Relaxed structures: I4/mmm In(001) on Pm-3m BaZrO3(100)

8 cells of In(001) on 5 of BaZrO3(100), with [1-10] along [012]; the film is strained by +0.3% and +0.3% in the plane and −0.4% along its normal. The learned potential PET-MAD placed the film on the substrate, for up to three pairs of terminations. DFT then relaxed up to 6 Å on each side of the interface, with the rest of the substrate held and the rest of the film rigid, and the same atoms of each slab alone.

The interface (Ba25In40O75Zr25), relaxed in r2SCAN+rVV10:
165
Lattice="4.1947 8.3894 0 -8.3894 4.1947 0 0 0 44.8" pbc="T T F"
Zr -2.099 2.093 6.812
O 0.002 2.095 6.784
O -6.289 4.192 6.785
O -2.094 4.192 6.785
Zr -6.294 6.288 6.812
O -4.192 6.289 6.784
Zr -2.099 6.288 6.812
O 0.002 6.289 6.784
Zr 2.096 6.288 6.812
O -6.289 8.387 6.785
O -2.094 8.387 6.785
O 2.101 8.387 6.785
O -4.192 10.484 6.784
Zr -2.099 10.483 6.812
O 0.002 10.484 6.784
Ba -4.197 4.192 8.719
Ba -0.002 4.192 8.719
Ba -4.197 8.387 8.719
Ba -0.002 8.387 8.719
Ba 4.193 8.387 8.719
O -2.095 2.096 8.794
O -6.29 6.29 8.794
O -2.095 6.29 8.794
O 2.1 6.291 8.794
O -2.095 10.485 8.794
Zr -2.1 2.096 10.914
O 0.001 2.095 10.905
O -6.289 4.194 10.906
O -2.094 4.194 10.906
Zr -6.294 6.291 10.914
O -4.193 6.289 10.905
Zr -2.1 6.291 10.914
O 0.001 6.289 10.905
Zr 2.095 6.291 10.914
O -6.289 8.388 10.906
O -2.094 8.388 10.906
O 2.1 8.388 10.906
O -4.193 10.484 10.905
Zr -2.1 10.486 10.914
O 0.001 10.484 10.905
Ba 0 0 12.989
O -2.097 2.097 12.989
Ba -4.195 4.195 12.989
Ba 0 4.195 12.989
O -6.292 6.292 12.989
O -2.097 6.292 12.989
O 2.097 6.292 12.989
Ba -4.195 8.389 12.989
Ba 0 8.389 12.989
O -2.097 10.487 12.989
O -4.195 2.097 15.087
Zr -2.097 2.097 15.087
O 0 2.097 15.087
O -6.292 4.195 15.087
O -2.097 4.195 15.087
O 2.097 4.195 15.087
Zr -6.292 6.292 15.087
O -4.195 6.292 15.087
Zr -2.097 6.292 15.087
O 0 6.292 15.087
Zr 2.097 6.292 15.087
O -2.097 8.389 15.087
O 2.097 8.389 15.087
O -4.195 10.487 15.087
Zr -2.097 10.487 15.087
Ba 0 0 17.184
O -2.097 2.097 17.184
Ba -4.195 4.195 17.184
Ba 0 4.195 17.184
O -6.292 6.292 17.184
O -2.097 6.292 17.184
O 2.097 6.292 17.184
Ba -4.195 8.389 17.184
Ba 0 8.389 17.184
O -2.097 10.487 17.184
O -4.195 2.097 19.282
Zr -2.097 2.097 19.282
O 0 2.097 19.282
O -6.292 4.195 19.282
O -2.097 4.195 19.282
O 2.097 4.195 19.282
Zr -6.292 6.292 19.282
O -4.195 6.292 19.282
Zr -2.097 6.292 19.282
O 0 6.292 19.282
Zr 2.097 6.292 19.282
O -2.097 8.389 19.282
O 2.097 8.389 19.282
O -4.195 10.487 19.282
Zr -2.097 10.487 19.282
O 2.099 6.305 21.344
O -2.098 2.11 21.384
Ba -4.193 4.191 21.359
Ba -0.001 4.199 21.358
O -6.293 6.275 21.381
O -2.112 6.298 21.382
Ba -4.198 8.39 21.357
Ba 0.008 8.39 21.363
Ba 4.191 8.382 21.363
O -2.083 10.486 21.389
O -0.009 6.299 23.428
O -6.29 8.385 23.421
O 2.109 8.402 23.446
O -4.187 10.483 23.448
Zr -2.093 2.1 23.506
O 0.002 2.102 23.512
O -6.291 4.196 23.509
O -2.099 4.195 23.481
Zr -6.304 6.288 23.491
O -4.193 6.29 23.488
Zr -2.098 6.293 23.494
Zr 2.099 6.293 23.471
O -2.098 8.386 23.523
Zr -2.094 10.477 23.51
O -0.001 10.485 23.507
Ba -4.218 4.199 25.422
Ba -4.246 8.423 25.439
Ba 0.059 4.255 25.46
O 2.067 6.311 25.474
Ba 0.076 8.303 25.506
Ba 4.116 8.316 25.509
O -2.11 2.068 25.592
O -2.037 6.24 25.591
O -6.236 6.391 25.575
O -2.157 10.52 25.599
In -2.197 2.255 27.898
In -2.196 6.176 27.88
In -6.428 6.348 27.855
In -2.111 10.371 27.919
In -4.386 4.449 29.01
In 2.762 7.877 29.041
In -4.932 9.021 28.972
In 0.003 4.134 29.185
In -0.379 8.09 29.262
In -2.945 11.913 30.702
In -4.138 2.129 30.957
In -5.801 6.707 31.029
In -0.819 1.819 31.129
In -2.133 5.272 31.174
In 1.358 6.196 31.242
In -2.875 8.581 31.172
In -2.94 3.163 33.44
In 0.206 4.212 33.44
In -7.135 5.261 33.44
In -3.989 6.309 33.44
In -0.843 7.358 33.44
In 2.303 8.407 33.44
In -5.037 9.456 33.44
In -1.891 10.504 33.44
In -0.842 2.109 35.788
In -5.036 4.207 35.788
In -1.89 5.255 35.788
In 1.256 6.304 35.788
In -6.085 7.353 35.788
In -2.939 8.401 35.788
In 0.207 9.45 35.788
In -3.988 11.547 35.788
In -2.939 3.162 38.136
In 0.207 4.211 38.136
In -7.133 5.259 38.136
In -3.987 6.308 38.136
In -0.841 7.357 38.136
In 2.305 8.405 38.136
In -5.036 9.454 38.136
In -1.89 10.503 38.136

The strained slab of I4/mmm In(001) alone (In40), relaxed in r2SCAN+rVV10:
40
Lattice="4.1947 8.3894 0 -8.3894 4.1947 0 0 0 22.4" pbc="T T F"
In -2.792 3.243 6.508
In 0.333 4.299 6.51
In -6.998 5.332 6.513
In -3.853 6.391 6.513
In -0.7 7.444 6.511
In 2.45 8.472 6.51
In -4.902 9.528 6.519
In -1.733 10.588 6.51
In -0.71 2.177 8.862
In -4.893 4.275 8.869
In -1.757 5.324 8.868
In 1.392 6.367 8.871
In -5.955 7.419 8.858
In -2.801 8.475 8.862
In 0.35 9.51 8.867
In -3.844 11.619 8.862
In -2.816 3.214 11.196
In 0.33 4.263 11.196
In -7.011 5.311 11.196
In -3.865 6.36 11.196
In -0.718 7.409 11.196
In 2.428 8.457 11.196
In -4.913 9.506 11.196
In -1.767 10.555 11.196
In -0.717 2.16 13.544
In -4.912 4.257 13.544
In -1.766 5.306 13.544
In 1.38 6.355 13.544
In -5.961 7.403 13.544
In -2.815 8.452 13.544
In 0.331 9.501 13.544
In -3.863 11.598 13.544
In -2.815 3.213 15.892
In 0.332 4.261 15.892
In -7.009 5.31 15.892
In -3.863 6.359 15.892
In -0.717 7.407 15.892
In 2.429 8.456 15.892
In -4.912 9.505 15.892
In -1.766 10.553 15.892

The interface (Ba25In40O75Zr25), relaxed in r2SCAN+rVV10:
165
Lattice="4.1947 8.3894 0 -8.3894 4.1947 0 0 0 44.8" pbc="T T F"
O -2.106 2.092 6.845
O -6.301 6.287 6.845
O -2.106 6.287 6.845
O 2.089 6.287 6.845
O -2.106 10.481 6.845
Ba -8.383 4.197 6.995
Ba -4.188 4.197 6.995
Ba 0.007 4.197 6.995
Ba -4.188 8.392 6.995
Ba 0.007 8.392 6.995
Zr -2.097 2.097 8.887
O -0.001 2.091 8.913
O -6.294 4.192 8.912
O -2.1 4.192 8.912
O 2.095 4.192 8.912
Zr -6.291 6.291 8.887
O -4.196 6.285 8.913
Zr -2.097 6.291 8.887
O -0.001 6.285 8.913
Zr 2.098 6.291 8.887
O -2.1 8.387 8.912
O 2.095 8.387 8.912
O -4.196 10.48 8.913
Zr -2.097 10.486 8.887
O -0.001 10.48 8.913
O -2.098 2.096 11.037
O -6.293 6.29 11.037
O -2.098 6.29 11.037
O 2.097 6.29 11.037
O -2.098 10.485 11.037
Ba 0 -0.001 11.06
Ba -4.195 4.194 11.06
Ba 0 4.194 11.06
Ba -4.194 8.389 11.06
Ba 0 8.389 11.06
O -4.195 2.097 13.127
Zr -2.097 2.097 13.127
O 0 2.097 13.127
O -6.292 4.195 13.127
O -2.097 4.195 13.127
O 2.097 4.195 13.127
Zr -6.292 6.292 13.127
O -4.195 6.292 13.127
Zr -2.097 6.292 13.127
O 0 6.292 13.127
Zr 2.097 6.292 13.127
O -2.097 8.389 13.127
O 2.097 8.389 13.127
O -4.195 10.487 13.127
Zr -2.097 10.487 13.127
Ba 0 0 15.224
O -2.097 2.097 15.224
Ba -4.195 4.195 15.224
Ba 0 4.195 15.224
O -6.292 6.292 15.224
O -2.097 6.292 15.224
O 2.097 6.292 15.224
Ba -4.195 8.389 15.224
Ba 0 8.389 15.224
O -2.097 10.487 15.224
O -4.195 2.097 17.322
Zr -2.097 2.097 17.322
O 0 2.097 17.322
O -6.292 4.195 17.322
O -2.097 4.195 17.322
O 2.097 4.195 17.322
Zr -6.292 6.292 17.322
O -4.195 6.292 17.322
Zr -2.097 6.292 17.322
O 0 6.292 17.322
Zr 2.097 6.292 17.322
O -2.097 8.389 17.322
O 2.097 8.389 17.322
O -4.195 10.487 17.322
Zr -2.097 10.487 17.322
Ba 0 0 19.419
O -2.097 2.097 19.419
Ba -4.195 4.195 19.419
Ba 0 4.195 19.419
O -6.292 6.292 19.419
O -2.097 6.292 19.419
O 2.097 6.292 19.419
Ba -4.195 8.389 19.419
Ba 0 8.389 19.419
O -2.097 10.487 19.419
Zr -2.097 2.106 21.503
O 0.001 2.099 21.49
O -6.282 4.188 21.518
O -2.103 4.205 21.492
Zr -6.291 6.294 21.505
O -4.185 6.293 21.53
Zr -2.09 6.292 21.494
O -0.003 6.292 21.47
Zr 2.091 6.294 21.502
O -6.285 8.391 21.505
O -2.102 8.38 21.493
O 2.094 8.398 21.531
O -4.2 10.492 21.513
Zr -2.096 10.48 21.502
O 0 10.48 21.502
Ba 0.005 0.015 23.633
O -2.087 2.197 23.613
O -6.308 6.297 23.598
O 2.009 6.281 23.607
Ba -4.205 8.396 23.647
O -2.094 10.399 23.606
Ba -4.199 4.191 23.654
Ba 0.012 4.192 23.677
O -2.003 6.29 23.669
Ba 0.004 8.39 23.67
O -0.011 2.107 25.538
O -6.289 4.208 25.515
O -4.197 6.302 25.536
O -6.278 8.388 25.498
O 2.103 8.382 25.503
O -4.18 10.497 25.501
O -0.001 10.477 25.479
Zr -2.104 2.039 25.624
Zr -6.316 6.312 25.616
Zr 2.158 6.279 25.619
Zr -2.084 10.553 25.616
Zr -2.148 6.296 25.662
O 0.016 6.266 25.836
O -2.092 8.393 25.849
O -2.146 4.194 25.867
In 0.034 6.086 28.224
In -2.442 4.136 28.296
In -1.838 8.513 28.268
In 0.784 3.068 28.594
In -5.404 3.188 28.652
In -4.399 6.695 28.655
In 1.363 9.307 28.704
In -5.259 9.839 28.727
In -8.255 4.277 28.815
In -1.087 2.804 31.097
In -5.578 5.072 31.117
In -2.184 6.193 31.055
In 1.13 7.253 31.089
In -3.248 9.52 31.06
In 2.035 4.082 31.22
In -0.083 10.345 31.228
In 0.954 1.954 33.333
In -3.241 4.052 33.333
In -0.094 5.101 33.333
In 3.052 6.149 33.333
In -4.289 7.198 33.333
In -1.143 8.246 33.333
In 2.003 9.295 33.333
In -2.192 11.393 33.333
In -1.142 2.998 35.681
In 2.004 4.046 35.681
In -5.337 5.095 35.681
In -2.191 6.144 35.681
In 0.955 7.192 35.681
In 4.101 8.241 35.681
In -3.24 9.29 35.681
In -0.093 10.338 35.681
In 0.955 1.953 38.03
In -3.239 4.051 38.03
In -0.093 5.099 38.03
In 3.053 6.148 38.03
In -4.288 7.197 38.03
In -1.142 8.245 38.03
In 2.004 9.294 38.03
In -2.191 11.391 38.03
